Relaxed point defects in Mg4N2S (Fd-3m)

Each is one defect in a periodic cell, named by the atoms that it adds and removes. Nearby atoms may have rearranged, and its site needn't be the most stable one. Unless it was free, the lattice is the bulk crystal's, which may come from another functional.

One Mg vacancy (Mg47N24S12, charge -2), loosely relaxed in r2SCAN+rVV10:
83
Lattice="-9.3569 -4.6785 4.6785 -4.6785 4.6785 9.3569 -4.6785 9.3569 -4.6785" pbc="T T T"
N -4.687 6.997 -2.374
Mg -6.798 7.222 -2.146
Mg -4.869 7.227 -0.253
Mg -11.532 4.489 -0.164
Mg -6.781 9.143 -0.221
N -2.333 2.341 0.008
N -9.365 4.673 0.009
N -6.987 7.012 -0.035
Mg -4.453 2.13 0.231
Mg -7.246 4.901 0.219
Mg -9.159 6.825 0.272
S -8.186 1.17 1.177
S -12.802 5.926 1.23
S -8.202 10.498 1.173
Mg -4.447 0.214 2.139
Mg -11.94 2.096 2.093
Mg -2.522 2.129 2.141
Mg -7.151 6.814 2.115
Mg -9.162 4.953 2.152
N -2.326 0.004 2.331
N -6.977 4.668 2.326
N -9.156 7.013 2.333
N -4.654 2.335 2.353
Mg -6.8 2.562 2.549
Mg -14.196 4.489 2.501
Mg -4.87 4.457 2.55
Mg -9.709 9.01 2.463
Mg -9.573 -0.218 2.554
S -5.833 -1.146 3.509
S -10.54 3.486 3.492
S -5.78 8.194 3.521
Mg -9.703 7.16 4.33
Mg -11.57 9.01 4.325
Mg -6.81 4.491 4.448
Mg -9.528 -2.146 4.506
Mg -11.48 -0.218 4.461
Mg -4.896 2.548 4.484
N -9.397 9.32 4.636
N -9.363 0.01 4.67
N -7.026 2.378 4.652
N -14.023 4.673 4.668
N -4.666 4.685 4.684
Mg -7.292 9.511 4.835
Mg -9.195 11.425 4.839
Mg -7.217 0.209 4.945
Mg -9.149 2.128 4.884
Mg -11.882 4.953 4.871
Mg -13.761 6.825 4.874
N -11.7 7.013 4.879
S -12.857 1.171 5.847
S -8.204 5.868 5.829
S -12.86 10.498 5.831
Mg -9.198 9.512 6.742
Mg -9.089 0.21 6.818
Mg -7.24 2.209 6.793
Mg -13.815 4.902 6.787
Mg -4.457 4.904 6.816
Mg -11.918 6.814 6.883
N -7.029 0.205 7.005
N -9.381 2.378 7.007
N -14.068 7.012 7.046
N -7.033 9.331 7
N -11.707 4.668 7.056
Mg -11.485 2.562 7.233
Mg -9.586 4.491 7.223
Mg -16.18 7.223 7.236
Mg -6.802 7.215 7.232
Mg -14.254 9.143 7.252
S -10.524 -1.146 8.201
S -5.845 3.563 8.189
S -10.512 8.195 8.253
Mg -9.549 2.548 9.138
Mg -11.484 4.458 9.163
Mg -14.286 7.226 9.164
N -16.407 6.997 9.347
N -11.68 2.335 9.379
N -9.349 4.685 9.367
Mg -11.894 0.214 9.586
Mg -13.803 2.13 9.58
Mg -7.217 4.904 9.577
Mg -11.892 2.129 11.511
N -11.703 0.004 11.707
N -14.025 2.341 11.7

One Mg vacancy (Mg47N24S12, atomic moments summing to 1.4 μB), relaxed in r2SCAN+rVV10:
83
Lattice="-9.3569 -4.6785 4.6785 -4.6785 4.6785 9.3569 -4.6785 9.3569 -4.6785" pbc="T T T"
N -4.682 7.008 -2.365
Mg -6.797 7.24 -2.156
Mg -4.866 7.237 -0.252
Mg -11.541 4.503 -0.164
Mg -6.787 9.154 -0.235
N -2.332 2.336 0.003
N -9.365 4.678 0.007
N -7.005 7.012 -0.019
Mg -4.455 2.132 0.218
Mg -7.245 4.881 0.194
Mg -9.164 6.803 0.219
S -8.194 1.177 1.175
S -8.196 10.5 1.175
S -12.766 5.968 1.268
Mg -4.448 0.219 2.13
Mg -11.92 2.106 2.114
Mg -2.523 2.131 2.127
Mg -9.161 4.899 2.127
Mg -7.11 6.784 2.093
N -2.324 0.005 2.326
N -4.663 2.341 2.345
N -6.999 4.675 2.328
N -9.206 7.014 2.335
Mg -6.793 2.547 2.544
Mg -14.197 4.503 2.492
Mg -4.859 4.459 2.55
Mg -9.623 9.078 2.509
Mg -9.571 -0.227 2.551
S -5.828 -1.148 3.508
S -10.532 3.504 3.501
S -5.826 8.185 3.516
Mg -9.628 7.189 4.406
Mg -11.524 9.078 4.41
Mg -9.531 -2.163 4.503
Mg -11.483 -0.226 4.463
Mg -4.879 2.55 4.474
Mg -6.799 4.487 4.453
N -9.386 9.324 4.647
N -9.358 0.004 4.675
N -7.022 2.353 4.669
N -14.027 4.678 4.669
N -4.674 4.682 4.68
N -11.699 7.015 4.829
Mg -7.238 0.2 4.883
Mg -9.164 2.121 4.869
Mg -11.907 4.899 4.873
Mg -13.814 6.802 4.869
Mg -7.258 9.535 4.866
Mg -9.17 11.446 4.863
S -12.859 1.177 5.839
S -8.2 5.853 5.833
S -12.858 10.5 5.837
Mg -9.15 0.2 6.795
Mg -7.266 2.255 6.767
Mg -13.839 4.882 6.789
Mg -4.466 4.899 6.812
Mg -9.168 9.535 6.775
Mg -11.941 6.784 6.925
N -7.023 0.147 7.01
N -9.364 2.353 7.011
N -11.705 4.675 7.034
N -14.052 7.013 7.029
N -7.027 9.34 7.006
Mg -11.489 2.547 7.241
Mg -9.58 4.487 7.234
Mg -16.19 7.24 7.236
Mg -6.8 7.215 7.233
Mg -14.269 9.154 7.247
S -10.525 -1.149 8.205
S -5.849 3.518 8.185
S -10.517 8.185 8.208
Mg -9.56 2.549 9.154
Mg -11.484 4.459 9.174
Mg -14.285 7.237 9.168
N -11.689 2.342 9.37
N -9.354 4.682 9.36
N -16.398 7.008 9.352
Mg -11.904 0.219 9.585
Mg -13.815 2.132 9.579
Mg -7.222 4.899 9.567
Mg -11.906 2.131 11.51
N -11.707 0.005 11.709
N -14.03 2.335 11.701

One Mg vacancy (Mg47N24S12, charge +2, atomic moments summing to 1.2 μB), loosely relaxed in r2SCAN+rVV10:
83
Lattice="-9.3569 -4.6785 4.6785 -4.6785 4.6785 9.3569 -4.6785 9.3569 -4.6785" pbc="T T T"
N -4.656 7.073 -2.383
Mg -6.733 7.255 -2.291
Mg -9.014 6.686 -0.296
Mg -4.815 7.282 -0.35
Mg -6.852 9.082 -0.305
Mg -11.59 4.584 -0.176
N -6.981 6.965 -0.094
N -2.336 2.387 0.019
N -9.37 4.698 -0.009
Mg -4.459 2.146 0.201
Mg -7.246 4.745 0.17
S -8.182 1.22 1.054
S -8.147 10.44 1.172
S -12.76 6.012 1.278
Mg -6.65 6.63 1.897
Mg -4.452 0.222 2.094
Mg -2.533 2.14 2.113
Mg -11.901 2.198 2.138
Mg -9.196 4.901 2.142
N -2.331 0.002 2.297
N -4.673 2.324 2.338
N -7.028 4.675 2.293
N -11.682 0.052 2.352
Mg -14.214 4.58 2.442
Mg -9.521 -0.167 2.582
Mg -6.805 2.507 2.56
Mg -4.811 4.379 2.582
Mg -9.703 9.207 2.561
N -10.038 6.761 3.071
S -5.839 -1.121 3.494
S -10.503 3.464 3.535
S -5.973 8.149 3.537
N -10.958 6.777 4
Mg -11.468 9.153 4.319
Mg -6.796 4.463 4.432
Mg -9.51 -2.118 4.525
Mg -11.453 -0.167 4.514
Mg -4.9 2.515 4.504
N -7.016 2.363 4.649
N -9.337 0.024 4.697
N -14.047 4.695 4.665
N -4.681 4.677 4.672
N -9.328 9.403 4.694
Mg -11.896 4.908 4.836
Mg -9.13 2.115 4.904
Mg -9.137 7.417 4.85
Mg -7.178 9.67 4.926
Mg -9.148 11.527 4.888
Mg -7.2 0.209 4.971
Mg -14.354 6.679 5.029
S -12.982 1.221 5.853
S -12.85 10.422 5.866
S -8.035 5.749 5.999
Mg -9.06 0.209 6.835
Mg -7.245 2.262 6.79
Mg -13.863 4.742 6.791
Mg -4.518 4.943 6.807
Mg -9.11 9.66 6.846
N -6.989 0.246 7.04
N -9.383 2.363 7.016
N -11.742 4.676 7.006
N -14.13 6.967 7.057
Mg -11.472 2.507 7.228
Mg -9.603 4.464 7.236
Mg -14.334 9.089 7.183
Mg -16.323 7.264 7.308
Mg -6.75 7.288 7.283
Mg -12.136 6.633 7.381
S -10.499 8.152 8.068
S -10.538 -1.122 8.194
S -5.817 3.546 8.214
Mg -9.527 2.512 9.133
Mg -11.45 4.38 9.223
Mg -14.382 7.287 9.221
N -11.695 2.324 9.359
N -9.36 4.676 9.352
N -16.416 7.079 9.383
Mg -7.226 4.941 9.514
Mg -11.937 0.222 9.581
Mg -13.831 2.146 9.573
Mg -11.92 2.141 11.499
N -11.735 0.007 11.705
N -14.015 2.387 11.697

One Mg vacancy (Mg47N24S12, charge +4), loosely relaxed in r2SCAN+rVV10:
83
Lattice="-9.3569 -4.6785 4.6785 -4.6785 4.6785 9.3569 -4.6785 9.3569 -4.6785" pbc="T T T"
N -4.665 7.06 -2.371
N -6.994 9.36 -2.356
Mg -6.812 7.23 -2.166
Mg -4.836 7.245 -0.287
Mg -11.462 4.471 -0.247
Mg -6.82 9.151 -0.225
N -2.321 2.335 0.011
N -9.387 4.706 0.017
N -7.007 7.01 -0.016
Mg -7.26 4.843 0.147
Mg -4.482 2.117 0.224
Mg -9.133 6.818 0.194
S -8.19 1.198 1.126
S -8.199 10.494 1.176
Mg -6.708 6.667 1.974
Mg -4.479 0.199 2.132
Mg -11.892 2.14 2.14
Mg -2.558 2.122 2.136
Mg -9.129 4.872 2.127
N -11.691 0.013 2.345
N -4.68 2.312 2.348
N -7.008 4.676 2.297
N -9.776 7.023 2.369
N -11.672 8.91 2.364
Mg -9.559 -0.201 2.531
Mg -6.794 2.526 2.538
Mg -4.803 4.386 2.548
Mg -14.282 4.471 2.568
S -11.429 7.261 2.607
Mg -9.515 9.169 2.592
S -5.855 -1.182 3.529
S -10.539 3.543 3.497
S -5.89 8.188 3.538
N -11.667 7.022 4.264
Mg -9.606 -2.074 4.433
Mg -6.774 4.517 4.39
Mg -11.51 -0.201 4.478
Mg -4.893 2.533 4.485
Mg -9.5 7.236 4.532
Mg -11.443 9.168 4.52
N -14.019 4.706 4.644
N -9.337 -0.016 4.702
N -7.034 2.342 4.681
N -4.675 4.669 4.665
N -9.353 9.34 4.68
Mg -9.193 2.1 4.841
Mg -7.221 0.218 4.878
Mg -11.909 4.877 4.901
Mg -13.848 6.817 4.898
Mg -7.213 9.587 4.915
Mg -9.14 11.488 4.892
S -12.917 1.2 5.849
S -12.86 10.497 5.833
S -8.179 5.776 5.856
Mg -7.365 2.655 6.674
Mg -9.163 0.221 6.816
Mg -13.887 4.845 6.774
Mg -4.478 4.892 6.787
Mg -9.12 9.587 6.818
N -9.359 2.344 7.002
N -11.739 4.68 7.024
N -14.049 7.013 7.024
N -16.39 9.362 7.041
Mg -11.501 2.529 7.24
Mg -16.199 7.232 7.222
Mg -6.818 7.229 7.219
Mg -14.26 9.155 7.215
Mg -9.648 4.517 7.26
Mg -12.054 6.677 7.299
S -10.495 8.189 8.144
S -10.512 -1.181 8.179
S -5.819 3.514 8.217
Mg -9.558 2.537 9.144
Mg -11.493 4.393 9.227
Mg -14.316 7.244 9.194
N -11.691 2.316 9.356
N -9.373 4.67 9.36
N -16.403 7.059 9.368
Mg -11.905 0.202 9.558
Mg -13.813 2.119 9.556
Mg -7.251 4.89 9.556
Mg -11.901 2.126 11.48
N -14.026 2.335 11.718

One Mg vacancy (Mg47N24S12, charge -1, atomic moments summing to 0.7 μB), loosely relaxed in r2SCAN+rVV10:
83
Lattice="-9.3569 -4.6785 4.6785 -4.6785 4.6785 9.3569 -4.6785 9.3569 -4.6785" pbc="T T T"
N -4.69 6.999 -2.375
Mg -6.804 7.233 -2.161
Mg -4.87 7.23 -0.259
Mg -11.543 4.493 -0.172
Mg -6.786 9.151 -0.235
N -2.333 2.341 0.003
N -9.368 4.674 0.003
N -7.005 7.012 -0.028
Mg -4.455 2.131 0.219
Mg -7.248 4.885 0.199
Mg -9.171 6.808 0.233
S -8.192 1.175 1.163
S -12.78 5.936 1.248
S -8.195 10.49 1.171
Mg -4.451 0.217 2.128
Mg -11.931 2.099 2.099
Mg -2.525 2.132 2.131
Mg -9.16 4.91 2.132
Mg -7.125 6.789 2.1
N -2.327 0.004 2.324
N -4.661 2.338 2.343
N -6.991 4.673 2.318
N -9.185 7.008 2.333
Mg -6.8 2.552 2.544
Mg -14.2 4.494 2.488
Mg -4.866 4.455 2.547
Mg -9.694 9.054 2.476
Mg -9.57 -0.22 2.552
S -5.83 -1.148 3.504
S -10.537 3.493 3.493
S -5.813 8.187 3.51
Mg -11.558 9.044 4.332
Mg -6.806 4.483 4.448
Mg -9.654 7.184 4.382
Mg -9.525 -2.153 4.504
Mg -11.478 -0.22 4.461
Mg -4.893 2.545 4.477
N -7.027 2.37 4.649
N -9.391 9.316 4.637
N -9.361 0.007 4.669
N -14.026 4.672 4.662
N -4.672 4.684 4.677
N -11.697 7.006 4.848
Mg -7.277 9.523 4.848
Mg -9.192 11.432 4.838
Mg -7.223 0.208 4.93
Mg -9.151 2.122 4.879
Mg -11.896 4.912 4.873
Mg -13.792 6.807 4.858
S -12.867 1.175 5.837
S -8.201 5.861 5.826
S -12.856 10.49 5.834
Mg -9.098 0.204 6.806
Mg -7.246 2.212 6.78
Mg -13.829 4.886 6.783
Mg -4.464 4.904 6.809
Mg -9.184 9.522 6.753
Mg -11.926 6.786 6.901
N -7.024 0.191 7.003
N -9.378 2.368 7.004
N -11.711 4.668 7.042
N -14.058 7.01 7.026
N -7.031 9.337 6.999
Mg -11.485 2.549 7.232
Mg -9.582 4.482 7.223
Mg -16.19 7.232 7.226
Mg -6.798 7.216 7.232
Mg -14.264 9.149 7.242
S -10.526 -1.148 8.2
S -5.845 3.555 8.185
S -10.519 8.188 8.221
Mg -9.551 2.544 9.138
Mg -11.482 4.454 9.164
Mg -14.288 7.23 9.159
N -16.405 7 9.341
N -11.685 2.337 9.37
N -9.352 4.683 9.358
Mg -11.901 0.217 9.579
Mg -13.81 2.131 9.575
Mg -7.22 4.904 9.566
Mg -11.899 2.132 11.505
N -11.706 0.003 11.702
N -14.027 2.341 11.696

One Mg vacancy (Mg47N24S12, charge +1, atomic moments summing to 1.6 μB), loosely relaxed in r2SCAN+rVV10:
83
Lattice="-9.3569 -4.6785 4.6785 -4.6785 4.6785 9.3569 -4.6785 9.3569 -4.6785" pbc="T T T"
N -4.643 7.016 -2.39
Mg -6.733 7.237 -2.268
Mg -4.835 7.225 -0.327
Mg -6.795 9.094 -0.306
Mg -11.534 4.544 -0.177
Mg -9.036 6.706 -0.118
N -6.969 6.961 -0.107
N -2.297 2.352 -0.006
N -9.313 4.656 -0.043
Mg -7.162 4.8 0.098
Mg -4.422 2.136 0.191
S -8.185 1.205 1.123
S -8.094 10.514 1.102
S -12.706 5.985 1.287
Mg -6.895 6.685 1.939
Mg -9.039 4.64 2.023
Mg -4.42 0.209 2.085
Mg -11.882 2.143 2.134
Mg -2.498 2.123 2.103
N -11.659 0.016 2.325
N -2.294 -0.01 2.282
N -4.629 2.325 2.323
N -6.955 4.639 2.254
Mg -6.736 2.488 2.539
Mg -4.786 4.414 2.542
Mg -14.173 4.534 2.459
Mg -9.683 9.497 2.529
Mg -9.511 -0.201 2.573
S -5.804 -1.125 3.498
S -10.492 3.499 3.501
S -5.917 8.129 3.53
N -11.016 6.72 4.253
Mg -11.498 9.125 4.321
Mg -6.763 4.469 4.419
Mg -9.09 7.349 4.386
Mg -9.477 -2.144 4.516
Mg -11.431 -0.207 4.483
Mg -4.861 2.547 4.47
N -6.994 2.37 4.632
N -9.304 9.377 4.608
N -9.317 0.012 4.683
N -14.047 4.648 4.664
N -4.65 4.687 4.656
Mg -9.126 2.115 4.869
Mg -11.943 4.804 4.891
Mg -14.091 6.737 4.948
N -12.039 7.142 4.946
Mg -7.155 9.64 4.892
Mg -9.115 11.523 4.888
Mg -7.187 0.211 4.952
S -12.885 1.197 5.815
S -12.851 10.48 5.838
S -8.087 5.816 5.88
Mg -9.067 0.221 6.821
Mg -7.261 2.28 6.764
Mg -13.885 4.809 6.808
Mg -4.461 4.931 6.795
Mg -9.101 9.56 6.773
N -6.988 0.26 7.025
N -9.375 2.386 6.986
N -11.745 4.67 7.015
Mg -12.065 6.737 7.027
N -14.139 6.963 7.053
Mg -11.472 2.532 7.229
Mg -9.599 4.498 7.199
Mg -6.739 7.249 7.243
Mg -14.287 9.1 7.174
Mg -16.245 7.263 7.268
S -10.467 8.125 8.092
S -10.539 -1.123 8.169
S -5.789 3.532 8.177
Mg -9.528 2.553 9.117
Mg -14.318 7.217 9.137
Mg -11.462 4.445 9.164
N -9.336 4.689 9.328
N -11.674 2.347 9.356
N -16.384 7.057 9.371
Mg -7.197 4.915 9.512
Mg -11.894 0.229 9.57
Mg -13.794 2.143 9.569
Mg -11.88 2.148 11.491
N -11.696 0.018 11.702
N -13.989 2.363 11.693

One Mg vacancy (Mg47N24S12, charge +3, atomic moments summing to 0.3 μB), loosely relaxed in r2SCAN+rVV10:
83
Lattice="-9.3569 -4.6785 4.6785 -4.6785 4.6785 9.3569 -4.6785 9.3569 -4.6785" pbc="T T T"
N -4.659 7.055 -2.367
Mg -6.791 7.245 -2.17
Mg -4.822 7.288 -0.308
Mg -6.789 9.172 -0.266
Mg -11.583 4.533 -0.185
N -2.336 2.316 -0.002
N -9.413 4.733 0.03
N -7.002 7.026 -0.019
Mg -7.278 4.86 0.139
Mg -4.476 2.106 0.206
Mg -9.136 6.842 0.201
S -8.216 1.188 1.124
S -8.175 10.5 1.162
Mg -6.716 6.676 1.97
Mg -4.469 0.189 2.116
Mg -11.883 2.148 2.149
Mg -2.554 2.107 2.115
Mg -9.141 4.897 2.131
N -2.322 -0.003 2.306
N -4.686 2.306 2.335
N -7.015 4.679 2.295
N -11.676 0.009 2.36
Mg -14.222 4.534 2.447
N -9.739 7.064 2.391
N -11.646 8.968 2.389
Mg -6.803 2.517 2.523
Mg -4.814 4.384 2.541
Mg -9.548 -0.246 2.559
S -11.402 7.304 2.634
Mg -9.488 9.204 2.613
S -5.854 -1.184 3.506
S -10.52 3.545 3.515
S -5.886 8.195 3.529
N -11.642 7.063 4.3
Mg -6.789 4.494 4.396
Mg -9.554 -2.21 4.485
Mg -11.481 -0.245 4.49
Mg -4.896 2.52 4.472
Mg -9.483 7.266 4.548
Mg -11.421 9.203 4.545
N -14.006 4.734 4.618
N -9.326 -0.062 4.712
N -7.04 2.317 4.667
N -4.689 4.656 4.662
N -9.333 9.359 4.7
Mg -9.199 2.062 4.835
Mg -7.221 0.186 4.876
Mg -11.905 4.902 4.887
Mg -13.844 6.841 4.896
Mg -7.192 9.6 4.932
Mg -9.123 11.511 4.909
S -12.921 1.189 5.824
S -8.18 5.783 5.855
S -12.874 10.5 5.855
Mg -7.368 2.559 6.671
Mg -9.165 0.19 6.815
Mg -13.893 4.862 6.757
Mg -4.494 4.876 6.802
Mg -9.103 9.601 6.84
N -9.373 2.318 6.996
N -11.741 4.682 7.016
N -14.052 7.029 7.028
Mg -11.516 2.519 7.232
Mg -9.642 4.494 7.245
Mg -16.203 7.247 7.245
Mg -6.805 7.22 7.232
Mg -14.3 9.177 7.247
Mg -12.058 6.686 7.289
S -10.502 8.196 8.148
S -10.536 -1.182 8.179
S -5.851 3.451 8.185
Mg -9.57 2.524 9.142
Mg -11.501 4.393 9.216
Mg -14.336 7.285 9.208
N -9.377 4.657 9.346
N -11.704 2.31 9.351
N -16.398 7.054 9.375
Mg -7.238 4.874 9.541
Mg -11.92 0.192 9.569
Mg -13.831 2.108 9.563
Mg -11.922 2.111 11.485
N -11.728 -0.001 11.714
N -14.039 2.316 11.703
